Relaxed structures from a DFT study of interstitial F at the Σ9 (221)[1-10] symmetric tilt grain boundary in CsCl-type RuAl

They can include metastable forms and reference structures, such as a clean host or a free molecule. Learned potentials proposed many of the starting structures, and made any amorphous part.

A periodic cell (Al72FRu72), relaxed in r2SCAN with the first 21 atoms held:
145
Lattice="6.328 6.328 0 -6.328 6.328 0 0 0 24.4298" pbc="T T T"
Al 0 2.816 0
Ru -2.109 4.213 0
Ru 2.109 4.213 0
Al -4.219 5.723 0
Al 0 5.723 0
Al 4.219 5.723 0
Al -2.109 9.144 0
Al 2.109 9.144 0
Ru 0 10.541 0
Ru -4.219 7.875 1.265
Ru 0 7.875 1.265
Ru 4.219 7.875 1.265
Al -2.109 6.27 1.67
Al 2.109 6.27 1.67
Al 0 12.598 1.67
Al -2.109 6.27 22.76
Al 2.109 6.27 22.76
Al 0 12.598 22.76
Ru -4.219 7.875 23.165
Ru 0 7.875 23.165
Ru 4.219 7.875 23.165
Ru -4.218 4.904 2.182
Ru 0 4.905 2.181
Ru 4.22 4.905 2.181
Al -2.108 3.624 2.642
Al 2.111 3.626 2.638
Al 0 9.952 2.642
Ru 0.002 2.119 2.929
Ru -2.109 8.446 2.93
Ru 2.111 8.446 2.927
Al -4.218 7.007 3.67
Al -0.002 7.009 3.672
Al 4.222 7.009 3.671
Ru 2.109 5.64 4.146
Ru -2.11 5.634 4.154
Ru 0 11.962 4.155
Al 0.001 4.196 4.631
Al -2.11 10.524 4.631
Al 2.109 10.514 4.631
Ru -2.108 2.816 5.076
Ru 2.109 2.815 5.066
Ru -0.002 9.144 5.076
Al 0.003 1.446 5.538
Al -2.112 7.774 5.538
Al 2.109 7.778 5.528
Ru -4.218 6.316 6.089
Ru -0.004 6.334 6.093
Ru 4.224 6.334 6.093
Al -2.11 4.879 6.646
Al 2.109 4.888 6.612
Al 0.002 11.207 6.646
Ru -0.006 3.51 7.094
Ru -2.103 9.839 7.094
Ru 2.111 9.841 7.11
Al 2.11 2.11 7.521
Al -2.105 2.143 7.561
Al -0.003 8.471 7.561
Ru -0.008 0.686 8.034
Ru -2.101 7.013 8.034
Ru 2.109 7.042 8.011
Al -4.219 5.644 8.518
Al 0.017 5.651 8.516
Al 4.201 5.653 8.515
Ru 2.11 4.185 9.082
Ru -2.098 4.222 9.271
Ru -0.014 10.551 9.274
Al 0.026 2.709 9.536
Al -2.137 9.035 9.535
Al 2.109 9.049 9.557
Ru -4.219 7.752 9.995
Ru -0.005 7.756 10.024
Ru 4.223 7.755 10.025
Al 2.108 6.405 10.441
Al 0.016 0.081 10.536
Al -2.124 6.406 10.535
Ru -4.217 4.797 10.94
Ru -0.119 4.774 10.922
Ru 4.344 4.772 10.921
F 2.112 4.827 11.719
Ru 0 2.152 12.217
Al -2.154 3.497 12.167
Al -0.034 6.937 12.223
Al 4.252 6.937 12.223
Al -4.219 6.959 12.202
Ru 2.109 8.385 12.215
Ru -2.11 8.48 12.217
Al 0.046 9.824 12.175
Al 2.108 3.383 12.869
Ru -4.219 4.791 13.468
Ru -0.138 4.78 13.519
Ru 4.356 4.78 13.517
Al 0.021 0.077 13.891
Al -2.131 6.406 13.892
Al 2.109 6.379 13.977
Ru -4.219 7.704 14.431
Ru -0.009 7.758 14.417
Ru 4.227 7.76 14.416
Al 0.036 2.706 14.901
Al -2.145 9.034 14.901
Al 2.108 9.047 14.861
Ru -2.092 4.214 15.176
Ru -0.019 10.542 15.177
Ru 2.109 4.234 15.28
Al -4.219 5.608 15.91
Al 0.015 5.666 15.924
Al 4.203 5.666 15.923
Ru 0.005 0.683 16.398
Ru -2.115 7.011 16.398
Ru 2.109 7.049 16.418
Al -2.099 2.141 16.875
Al 2.109 2.132 16.885
Al -0.011 8.468 16.876
Ru 0.002 3.515 17.332
Ru -2.112 9.843 17.332
Ru 2.109 9.836 17.322
Al -2.108 4.876 17.787
Al 2.109 4.898 17.82
Al -0.002 11.204 17.788
Ru -4.218 6.324 18.333
Ru -0.005 6.335 18.344
Ru 4.224 6.335 18.344
Al 0.003 1.449 18.889
Al -2.112 7.778 18.889
Al 2.109 7.778 18.905
Ru -2.109 2.817 19.355
Ru 2.109 2.816 19.356
Ru 0 9.145 19.355
Al 0 4.193 19.799
Al -2.11 10.522 19.799
Al 2.109 10.521 19.795
Ru -2.11 5.636 20.275
Ru 2.109 5.64 20.285
Ru 0 11.964 20.276
Al -4.219 7.008 20.755
Al -0.003 7.012 20.761
Al 4.22 7.011 20.761
Ru 0.003 2.118 21.5
Ru -2.112 8.446 21.5
Ru 2.109 8.448 21.505
Al -2.108 3.624 21.788
Al 2.109 3.624 21.788
Al -0.002 9.952 21.788
Ru -4.218 4.904 22.246
Ru 0 4.905 22.248
Ru 4.219 4.904 22.248

A periodic cell (Al72FRu72), relaxed in r2SCAN with the first 21 atoms held:
145
Lattice="6.328 6.328 0 -6.328 6.328 0 0 0 24.4298" pbc="T T T"
Al 0 2.816 0
Ru -2.109 4.213 0
Ru 2.109 4.213 0
Al -4.219 5.723 0
Al 0 5.723 0
Al 4.219 5.723 0
Al -2.109 9.144 0
Al 2.109 9.144 0
Ru 0 10.541 0
Ru -4.219 7.875 1.265
Ru 0 7.875 1.265
Ru 4.219 7.875 1.265
Al -2.109 6.27 1.67
Al 2.109 6.27 1.67
Al 0 12.598 1.67
Al -2.109 6.27 22.76
Al 2.109 6.27 22.76
Al 0 12.598 22.76
Ru -4.219 7.875 23.165
Ru 0 7.875 23.165
Ru 4.219 7.875 23.165
Ru -4.218 4.905 2.183
Ru 0 4.905 2.182
Ru 4.22 4.905 2.182
Al -2.108 3.624 2.642
Al 2.11 3.625 2.641
Al -0.001 9.952 2.642
Ru 0.004 2.119 2.93
Ru -2.111 8.446 2.931
Ru 2.11 8.448 2.926
Al -4.219 7.008 3.675
Al -0.002 7.011 3.669
Al 4.221 7.011 3.669
Ru 2.109 5.64 4.145
Ru -2.11 5.636 4.154
Ru 0 11.964 4.154
Al 0.001 4.194 4.632
Al -2.11 10.522 4.631
Al 2.109 10.52 4.635
Ru -2.109 2.818 5.074
Ru 2.109 2.816 5.074
Ru -0.001 9.146 5.075
Al 0.002 1.449 5.542
Al -2.112 7.776 5.541
Al 2.109 7.777 5.525
Ru -4.218 6.323 6.097
Ru -0.004 6.334 6.086
Ru 4.224 6.334 6.085
Al -2.107 4.876 6.643
Al 2.109 4.898 6.609
Al -0.001 11.204 6.643
Ru 0.002 3.513 7.099
Ru -2.111 9.841 7.098
Ru 2.11 9.834 7.108
Al 2.109 2.13 7.545
Al -2.098 2.138 7.555
Al -0.01 8.467 7.554
Ru 0.005 0.682 8.034
Ru -2.114 7.01 8.033
Ru 2.109 7.047 8.012
Al -4.219 5.607 8.52
Al 0.015 5.665 8.506
Al 4.203 5.665 8.505
Ru 2.109 4.232 9.149
Ru -2.092 4.212 9.252
Ru -0.019 10.541 9.254
Al 0.034 2.705 9.53
Al -2.145 9.033 9.53
Al 2.109 9.046 9.568
Ru -4.218 7.702 9.999
Ru -0.008 7.758 10.013
Ru 4.226 7.757 10.014
Al 0.022 0.076 10.54
Al -2.13 6.403 10.538
Al 2.109 6.377 10.453
Ru -0.133 4.781 10.912
Ru 4.356 4.78 10.91
Ru -4.216 4.789 10.962
Al 2.11 3.381 11.56
Ru 0 2.151 12.213
Al -0.034 6.936 12.207
Al 4.252 6.936 12.208
Al -4.219 6.959 12.229
Ru 2.108 8.385 12.216
Ru -2.109 8.477 12.212
Al -2.155 3.495 12.25
Al 0.044 9.824 12.253
F 2.116 4.819 12.716
Ru -4.22 4.796 13.49
Ru -0.126 4.773 13.508
Ru 4.342 4.773 13.509
Al 0.015 0.08 13.895
Al -2.126 6.408 13.895
Al 2.11 6.403 13.99
Ru -4.219 7.752 14.436
Ru -0.004 7.754 14.406
Ru 4.222 7.756 14.406
Al 0.026 2.707 14.896
Al -2.136 9.034 14.894
Al 2.109 9.048 14.873
Ru -2.097 4.222 15.157
Ru -0.014 10.55 15.154
Ru 2.108 4.185 15.347
Al -4.219 5.644 15.912
Al 0.017 5.651 15.915
Al 4.201 5.652 15.914
Ru -0.008 0.685 16.397
Ru -2.102 7.013 16.397
Ru 2.109 7.042 16.419
Al -2.106 2.143 16.87
Al 2.109 2.111 16.909
Al -0.004 8.471 16.869
Ru -0.007 3.51 17.337
Ru -2.104 9.839 17.336
Ru 2.108 9.842 17.32
Al -2.111 4.878 17.784
Al 2.109 4.886 17.818
Al 0.001 11.205 17.783
Ru -4.219 6.315 18.341
Ru -0.005 6.333 18.337
Ru 4.224 6.333 18.337
Al 0.003 1.446 18.893
Al -2.113 7.774 18.891
Al 2.109 7.777 18.902
Ru -2.108 2.814 19.354
Ru 2.109 2.814 19.364
Ru -0.002 9.142 19.354
Al 0 4.194 19.8
Al -2.11 10.522 19.799
Al 2.109 10.513 19.799
Ru -2.111 5.633 20.275
Ru 2.109 5.639 20.283
Ru 0 11.961 20.275
Al -4.219 7.006 20.76
Al -0.003 7.008 20.758
Al 4.22 7.009 20.758
Ru 0.001 2.117 21.501
Ru -2.11 8.445 21.501
Ru 2.108 8.445 21.503
Al -2.109 3.623 21.788
Al 2.109 3.625 21.792
Al -0.001 9.952 21.787
Ru -4.219 4.904 22.248
Ru -0.001 4.904 22.248
Ru 4.219 4.904 22.248

A periodic cell (Al72FRu72), relaxed in r2SCAN with the first 21 atoms held:
145
Lattice="6.328 6.328 0 -6.328 6.328 0 0 0 24.4298" pbc="T T T"
Al 0 2.816 0
Ru -2.109 4.213 0
Ru 2.109 4.213 0
Al -4.219 5.723 0
Al 0 5.723 0
Al 4.219 5.723 0
Al -2.109 9.144 0
Al 2.109 9.144 0
Ru 0 10.541 0
Ru -4.219 7.875 1.265
Ru 0 7.875 1.265
Ru 4.219 7.875 1.265
Al -2.109 6.27 1.67
Al 2.109 6.27 1.67
Al 0 12.598 1.67
Al -2.109 6.27 22.76
Al 2.109 6.27 22.76
Al 0 12.598 22.76
Ru -4.219 7.875 23.165
Ru 0 7.875 23.165
Ru 4.219 7.875 23.165
Ru -4.218 4.907 2.184
Ru 0.001 4.906 2.183
Ru 4.219 4.906 2.183
Al -2.107 3.626 2.642
Al 2.111 3.625 2.644
Al 0 9.953 2.641
Ru 0.004 2.119 2.929
Ru -2.109 8.447 2.929
Ru 2.111 8.449 2.926
Al -4.218 7.011 3.677
Al 0 7.01 3.673
Al 4.221 7.01 3.673
Ru -2.109 5.638 4.155
Ru 2.11 5.637 4.154
Ru 0 11.966 4.155
Al 0.002 4.194 4.636
Al -2.11 10.522 4.635
Al 2.11 10.523 4.634
Ru -2.105 2.82 5.074
Ru 2.109 2.818 5.078
Ru -0.004 9.148 5.074
Al 0.001 1.449 5.541
Al -2.109 7.777 5.54
Al 2.11 7.787 5.514
Ru -4.218 6.325 6.1
Ru 0.001 6.33 6.093
Ru 4.219 6.33 6.093
Al -2.106 4.879 6.645
Al 2.11 4.873 6.643
Al -0.001 11.207 6.645
Ru 0.003 3.511 7.109
Ru -2.11 9.84 7.109
Ru 2.11 9.843 7.105
Al -2.102 2.142 7.549
Al 2.11 2.123 7.549
Al -0.006 8.47 7.549
Ru -0.005 0.687 8.034
Ru -2.103 7.014 8.033
Ru 2.11 7.042 7.984
Al -4.218 5.638 8.53
Al 0.009 5.653 8.518
Al 4.209 5.653 8.516
Ru 2.111 4.194 9.239
Ru -2.094 4.204 9.252
Ru -0.017 10.533 9.254
Al 0.016 2.699 9.546
Al -2.126 9.024 9.544
Al 2.109 9.047 9.529
Ru -4.218 7.739 10.013
Ru 0.007 7.77 10.028
Ru 4.213 7.769 10.028
Al 2.11 6.389 10.343
Al 0.022 0.053 10.51
Al -2.128 6.378 10.508
Ru -4.217 4.763 10.945
Ru -0.037 4.77 10.931
Ru 4.266 4.769 10.928
Ru 0.03 2.126 12.207
Al -2.099 3.511 12.153
F 2.114 6.206 12.208
Al -4.218 6.907 12.204
Al -0.154 6.94 12.213
Al 4.373 6.94 12.213
Ru -2.139 8.456 12.205
Ru 2.11 8.517 12.214
Al -0.008 9.838 12.166
Al 2.108 3.431 12.652
Ru -4.218 4.755 13.476
Ru -0.103 4.777 13.493
Ru 4.321 4.777 13.492
Al 0.033 0.061 13.911
Al -2.142 6.389 13.911
Al 2.11 6.365 14.082
Ru -4.218 7.728 14.404
Ru 0.003 7.768 14.399
Ru 4.216 7.769 14.399
Al 0.033 2.706 14.884
Al -2.141 9.035 14.884
Al 2.11 9.037 14.895
Ru -2.096 4.196 15.169
Ru 2.109 4.212 15.242
Ru -0.013 10.525 15.169
Al -4.218 5.623 15.898
Al 0.009 5.656 15.913
Al 4.209 5.656 15.912
Ru -0.001 0.686 16.39
Ru -2.108 7.015 16.39
Ru 2.109 7.043 16.445
Al -2.1 2.138 16.879
Al 2.109 2.125 16.873
Al -0.009 8.466 16.879
Ru 0.002 3.511 17.322
Ru -2.111 9.839 17.322
Ru 2.109 9.841 17.327
Al -2.106 4.878 17.781
Al 2.109 4.881 17.805
Al -0.003 11.206 17.782
Ru -4.218 6.325 18.327
Ru -0.002 6.329 18.339
Ru 4.222 6.33 18.338
Al 0.001 1.448 18.885
Al -2.109 7.776 18.885
Al 2.109 7.782 18.915
Ru -2.108 2.819 19.355
Ru 2.109 2.813 19.352
Ru -0.001 9.147 19.355
Al 0.001 4.191 19.794
Al -2.111 10.519 19.794
Al 2.109 10.523 19.796
Ru -2.11 5.636 20.273
Ru 2.109 5.636 20.281
Ru 0 11.964 20.274
Al -4.219 7.008 20.752
Al -0.002 7.01 20.757
Al 4.22 7.01 20.757
Ru 0.002 2.117 21.499
Ru -2.111 8.445 21.498
Ru 2.109 8.448 21.505
Al -2.108 3.625 21.787
Al 2.109 3.623 21.786
Al -0.002 9.953 21.787
Ru -4.218 4.905 22.246
Ru 0 4.905 22.246
Ru 4.218 4.904 22.246

A periodic cell (Al72FRu72), relaxed in r2SCAN with the first 21 atoms held:
145
Lattice="6.328 6.328 0 -6.328 6.328 0 0 0 24.4298" pbc="T T T"
Al 0 2.816 0
Ru -2.109 4.213 0
Ru 2.109 4.213 0
Al -4.219 5.723 0
Al 0 5.723 0
Al 4.219 5.723 0
Al -2.109 9.144 0
Al 2.109 9.144 0
Ru 0 10.541 0
Ru -4.219 7.875 1.265
Ru 0 7.875 1.265
Ru 4.219 7.875 1.265
Al -2.109 6.27 1.67
Al 2.109 6.27 1.67
Al 0 12.598 1.67
Al -2.109 6.27 22.76
Al 2.109 6.27 22.76
Al 0 12.598 22.76
Ru -4.219 7.875 23.165
Ru 0 7.875 23.165
Ru 4.219 7.875 23.165
Ru -4.22 4.897 2.179
Ru -0.004 4.898 2.176
Ru 4.222 4.897 2.173
Al -2.113 3.613 2.647
Al 2.11 3.616 2.629
Al 0.002 9.942 2.65
Ru 0.001 2.114 2.931
Ru -2.108 8.441 2.93
Ru 2.107 8.436 2.936
Al -4.219 6.997 3.659
Al -0.013 7.001 3.682
Al 4.227 7.003 3.671
Ru -2.116 5.618 4.148
Ru 2.107 5.639 4.098
Ru 0.002 11.95 4.15
Al -0.002 4.187 4.621
Al -2.115 10.521 4.61
Al 2.105 10.473 4.624
Ru -2.103 2.798 5.085
Ru 2.113 2.805 5.065
Ru -0.022 9.127 5.091
Al 0.01 1.421 5.532
Al -2.115 7.737 5.535
Al 2.102 7.745 5.519
Ru -4.221 6.265 6.06
Ru -0.006 6.304 6.111
Ru 4.228 6.315 6.096
Al 2.08 4.911 6.464
Al -2.124 4.869 6.648
Al 0.015 11.199 6.647
Ru -0.016 3.488 7.101
Ru -2.077 9.814 7.061
Ru 2.106 9.78 7.105
Al -4.226 8.349 7.454
Al -2.102 2.109 7.568
Al -0.01 8.432 7.565
Ru 0.038 0.693 8.041
Ru -2.158 7.018 8.048
Ru 2.109 7.048 8.027
F 2.537 4.702 8.317
Al -4.225 5.553 8.482
Al -0.114 5.66 8.523
Al 4.328 5.667 8.532
Ru -2.113 4.198 9.255
Ru -0.017 10.529 9.252
Al -0.089 2.687 9.542
Al -1.998 8.997 9.555
Al 2.103 9.038 9.571
Ru -4.214 7.708 9.967
Ru 0.02 7.688 10.029
Ru 4.199 7.694 10.027
Al 0.017 0.054 10.53
Al -2.124 6.372 10.537
Ru 2.124 3.698 10.648
Al 2.113 6.419 10.618
Ru -4.225 4.779 10.955
Ru 0.031 4.797 10.962
Ru 4.217 4.789 11.001
Ru 0.041 2.164 12.195
Al -2.116 3.532 12.2
Al -4.219 6.937 12.215
Al -0.013 6.982 12.247
Al 4.235 6.989 12.249
Ru -2.149 8.485 12.206
Ru 2.112 8.459 12.241
Al 0.013 9.849 12.268
Al 2.111 3.519 13.04
Ru -4.214 4.797 13.504
Ru -0.092 4.844 13.497
Ru 4.312 4.851 13.521
Al 0.015 0.097 13.913
Al -2.12 6.421 13.913
Al 2.107 6.375 13.945
Ru -4.218 7.733 14.438
Ru -0.017 7.793 14.427
Ru 4.236 7.792 14.432
Al 0.03 2.766 14.899
Al 2.107 9.045 14.894
Al -2.138 9.09 14.903
Ru -2.127 4.227 15.197
Ru 0.016 10.562 15.203
Ru 2.11 4.272 15.375
Al -4.218 5.645 15.937
Al -0.011 5.675 15.917
Al 4.227 5.683 15.932
Ru 0.008 0.724 16.407
Ru -2.115 7.05 16.407
Ru 2.107 7.05 16.421
Al -2.106 2.158 16.889
Al 2.11 2.15 16.9
Al -0.005 8.488 16.886
Ru 2.108 9.854 17.344
Ru -0.003 3.533 17.35
Ru -2.107 9.861 17.351
Al -2.111 4.901 17.792
Al 0.001 11.23 17.794
Al 2.11 4.919 17.858
Ru -0.008 6.351 18.345
Ru -4.218 6.344 18.351
Ru 4.227 6.352 18.351
Al 0.001 1.464 18.903
Al -2.11 7.791 18.902
Al 2.109 7.785 18.908
Ru -2.113 2.831 19.363
Ru 2.11 2.826 19.371
Ru 0.004 9.159 19.363
Al -0.001 4.207 19.806
Al -2.109 10.534 19.807
Al 2.109 10.533 19.806
Ru -2.11 5.645 20.281
Ru 2.109 5.649 20.299
Ru -0.001 11.973 20.282
Al -4.219 7.016 20.765
Al -0.003 7.019 20.761
Al 4.22 7.02 20.764
Ru 0 2.125 21.506
Ru -2.109 8.452 21.506
Ru 2.109 8.453 21.51
Al -2.11 3.63 21.794
Al 2.109 3.628 21.797
Al -0.001 9.958 21.794
Ru -4.218 4.909 22.249
Ru -0.001 4.909 22.25
Ru 4.219 4.908 22.25

A periodic cell (Al72FRu72), relaxed in r2SCAN with the first 21 atoms held:
145
Lattice="6.328 6.328 0 -6.328 6.328 0 0 0 24.4298" pbc="T T T"
Al 0 2.816 0
Ru -2.109 4.213 0
Ru 2.109 4.213 0
Al -4.219 5.723 0
Al 0 5.723 0
Al 4.219 5.723 0
Al -2.109 9.144 0
Al 2.109 9.144 0
Ru 0 10.541 0
Ru -4.219 7.875 1.265
Ru 0 7.875 1.265
Ru 4.219 7.875 1.265
Al -2.109 6.27 1.67
Al 2.109 6.27 1.67
Al 0 12.598 1.67
Al -2.109 6.27 22.76
Al 2.109 6.27 22.76
Al 0 12.598 22.76
Ru -4.219 7.875 23.165
Ru 0 7.875 23.165
Ru 4.219 7.875 23.165
Ru -4.218 4.894 2.177
Ru -0.004 4.901 2.175
Ru 4.223 4.902 2.175
Al -2.11 3.614 2.65
Al 2.111 3.62 2.622
Al 0.002 9.942 2.65
Ru 0.005 2.115 2.927
Ru -2.11 8.442 2.928
Ru 2.111 8.44 2.934
Al -4.218 6.991 3.658
Al -0.01 7.007 3.683
Al 4.229 7.006 3.683
Ru -2.112 5.622 4.149
Ru 2.109 5.644 4.095
Ru 0.002 11.95 4.149
Al 0.003 4.196 4.613
Al -2.113 10.524 4.612
Al 2.109 10.477 4.624
Ru -2.098 2.806 5.093
Ru 2.108 2.801 5.05
Ru -0.012 9.135 5.094
Al 0.005 1.414 5.533
Al -2.115 7.742 5.533
Al 2.109 7.749 5.521
Ru -4.218 6.267 6.063
Ru -0.005 6.309 6.114
Ru 4.223 6.308 6.114
Al 2.109 4.959 6.465
Al -2.125 4.876 6.649
Al 0.017 11.204 6.65
Ru -0.042 3.491 7.061
Ru -2.067 9.819 7.061
Ru 2.11 9.786 7.106
Al -4.219 8.347 7.457
Al -2.102 2.11 7.569
Al -0.007 8.438 7.57
Ru 0.047 0.709 8.049
Ru -2.157 7.037 8.049
F 2.112 3.952 8.08
Ru 2.109 7.015 8.052
Al -4.219 5.559 8.487
Al -0.11 5.673 8.529
Al 4.328 5.675 8.53
Ru -2.109 4.206 9.251
Ru -0.002 10.534 9.25
Al -0.114 2.68 9.562
Al -1.996 9.009 9.564
Al 2.108 9.04 9.578
Ru -4.219 7.704 9.991
Ru 0.023 7.7 10.034
Ru 4.195 7.701 10.034
Al 0.012 0.047 10.536
Al -2.12 6.378 10.536
Al 2.109 6.386 10.567
Ru 2.107 3.69 10.673
Ru -4.213 4.779 10.963
Ru 0.015 4.793 10.97
Ru 4.2 4.794 10.972
Ru 0.038 2.152 12.207
Al -2.118 3.519 12.223
Al -4.219 6.928 12.228
Al -0.003 6.974 12.248
Al 4.221 6.975 12.248
Ru 2.109 8.448 12.238
Ru -2.147 8.479 12.207
Al 0.009 9.848 12.193
Al 2.111 3.505 13.054
Ru -4.222 4.785 13.509
Ru -0.09 4.839 13.506
Ru 4.312 4.838 13.506
Al 0.009 0.088 13.913
Al -2.119 6.414 13.914
Al 2.11 6.364 13.947
Ru -4.219 7.724 14.447
Ru -0.017 7.784 14.431
Ru 4.236 7.784 14.43
Al 0.028 2.758 14.902
Al 2.11 9.032 14.896
Al -2.137 9.085 14.902
Ru -2.129 4.223 15.199
Ru 0.021 10.549 15.197
Ru 2.11 4.265 15.381
Al -4.218 5.637 15.941
Al -0.012 5.671 15.922
Al 4.231 5.67 15.922
Ru 0.007 0.716 16.408
Ru -2.115 7.044 16.408
Ru 2.11 7.04 16.423
Al 2.109 2.144 16.905
Al -2.105 2.153 16.888
Al -0.003 8.48 16.888
Ru 2.109 9.847 17.345
Ru -0.004 3.527 17.352
Ru -2.105 9.855 17.352
Al -2.111 4.895 17.793
Al 0.002 11.223 17.793
Al 2.11 4.912 17.862
Ru -0.008 6.346 18.348
Ru 4.228 6.346 18.347
Ru -4.219 6.339 18.352
Al 0.001 1.46 18.903
Al -2.11 7.787 18.903
Al 2.109 7.78 18.909
Ru -2.113 2.826 19.364
Ru 2.11 2.822 19.373
Ru 0.004 9.155 19.363
Al -0.001 4.203 19.808
Al -2.108 10.531 19.808
Al 2.109 10.529 19.806
Ru -2.11 5.642 20.282
Ru 2.109 5.645 20.299
Ru 0 11.97 20.282
Al -4.219 7.012 20.767
Al -0.002 7.016 20.762
Al 4.22 7.016 20.763
Ru -0.001 2.123 21.507
Ru -2.109 8.451 21.507
Ru 2.109 8.452 21.51
Al -2.11 3.628 21.794
Al 2.109 3.627 21.798
Al 0 9.956 21.794
Ru -4.219 4.907 22.25
Ru -0.001 4.907 22.251
Ru 4.219 4.907 22.251

A slab (Al72FRu72, net moment 8.3 μB), relaxed in r2SCAN with the first 21 atoms held:
145
Lattice="6.328 6.328 0 -6.328 6.328 0 0 0 36.23" pbc="T T F"
Al -2.109 6.254 15.664
Al 2.109 6.254 15.664
Al 0 12.582 15.664
Ru -4.219 7.867 16.067
Ru 0 7.867 16.067
Ru 4.219 7.867 16.067
Ru -2.109 4.2 17.331
Ru 2.109 4.2 17.331
Al -4.219 5.71 17.33
Al 0 5.71 17.33
Al 4.219 5.71 17.33
Ru 0 10.528 17.331
Al 0 2.807 17.37
Al -2.109 9.135 17.37
Al 2.109 9.135 17.37
Ru -4.219 7.859 18.601
Ru 0 7.859 18.601
Ru 4.219 7.859 18.601
Al -2.109 6.256 18.995
Al 2.109 6.256 18.995
Al 0 12.584 18.995
Ru -4.22 4.967 6.489
Ru -0.002 4.967 6.489
Ru 4.217 4.967 6.489
Al -0.001 0.103 6.808
Al -2.111 6.431 6.808
Al 2.108 6.431 6.808
Ru -4.22 7.699 7.258
Ru -0.002 7.699 7.258
Ru 4.217 7.699 7.258
Al -0.002 2.72 7.772
Al -2.111 9.048 7.772
Al 2.108 9.048 7.772
Ru -2.111 4.198 8.024
Ru 2.107 4.198 8.024
Ru -0.002 10.526 8.024
Al 4.217 5.65 8.838
Al -4.22 5.65 8.838
Al -0.001 5.65 8.838
Ru -0.001 0.684 9.279
Ru -2.11 7.012 9.279
Ru 2.108 7.012 9.279
Al -2.11 2.109 9.739
Al 2.108 2.109 9.739
Al -0.001 8.437 9.739
Ru -0.001 3.494 10.201
Ru -2.11 9.822 10.201
Ru 2.108 9.822 10.201
Al -2.11 4.873 10.67
Al 2.109 4.873 10.67
Al -0.001 11.201 10.67
Ru -4.219 6.319 11.228
Ru 0 6.319 11.228
Ru 4.219 6.319 11.228
Al 0 1.436 11.774
Al -2.11 7.764 11.774
Al 2.109 7.764 11.774
Ru -2.11 2.812 12.232
Ru 2.109 2.812 12.232
Ru -0.001 9.14 12.232
Al -0.001 4.18 12.684
Al -2.11 10.508 12.684
Al 2.108 10.508 12.684
Ru -2.11 5.631 13.167
Ru 2.108 5.631 13.167
Ru -0.001 11.959 13.167
Al -4.219 7.009 13.649
Al -0.001 7.009 13.649
Al 4.218 7.009 13.649
Ru 0.001 2.11 14.4
Ru -2.109 8.438 14.4
Ru 2.11 8.438 14.4
Al -2.109 3.613 14.674
Al 2.11 3.613 14.674
Al 0.001 9.941 14.674
Ru -4.218 4.896 15.14
Ru 0 4.896 15.14
Ru 4.219 4.896 15.14
Ru -4.218 4.89 19.517
Ru -0.001 4.89 19.517
Ru 4.218 4.891 19.518
Al -2.109 3.606 19.987
Al 2.109 3.608 19.981
Al 0 9.936 19.981
Ru -0.001 2.097 20.28
Ru -2.11 8.426 20.278
Ru 2.11 8.425 20.279
Al -4.219 6.988 21.029
Al -0.001 6.988 21.029
Al 4.218 6.989 21.034
Ru -2.11 5.624 21.49
Ru 2.109 5.624 21.489
Ru -0.001 11.952 21.489
Al -0.002 4.189 21.973
Al -2.11 10.518 21.974
Al 2.11 10.517 21.973
Ru -2.109 2.795 22.429
Ru 2.109 2.799 22.418
Ru 0 9.127 22.418
Al 0.001 1.426 22.898
Al -2.109 7.756 22.898
Al 2.108 7.754 22.898
Ru -4.218 6.322 23.476
Ru -0.001 6.322 23.476
Ru 4.218 6.323 23.487
Al -2.109 4.885 23.958
Al 2.107 4.882 23.952
Al 0.003 11.21 23.952
Ru -0.003 3.507 24.439
Ru -2.109 9.836 24.442
Ru 2.113 9.835 24.439
Al -2.109 2.116 24.948
Al 2.109 2.125 24.908
Al 0.001 8.453 24.908
Ru -0.001 0.682 25.41
Ru -2.109 7.015 25.412
Ru 2.112 7.01 25.41
Al -4.221 5.584 25.968
Al 0.003 5.584 25.968
Al 4.219 5.596 25.988
Ru 2.117 4.215 26.439
Ru -0.008 10.543 26.439
Ru -2.109 4.217 26.452
Al -0.004 2.791 26.888
Al -2.109 9.128 26.926
Al 2.113 9.118 26.887
Ru -4.218 7.713 27.347
Ru -0.001 7.713 27.347
Ru 4.219 7.698 27.439
Al -0.003 0.01 27.898
Al -2.11 6.321 27.896
Al 2.112 6.338 27.898
Ru -4.24 4.91 28.489
Ru 0.02 4.911 28.49
Ru 4.219 4.868 28.498
Al -2.109 3.523 28.888
Al 2.138 3.475 28.853
Al -0.028 9.803 28.854
Ru 0.016 2.171 29.342
Ru 2.094 8.497 29.341
Ru -2.109 8.371 29.38
Al -4.273 7.092 29.733
Al 0.053 7.092 29.734
Al 4.219 7.223 29.87
F 4.219 5.758 30.746
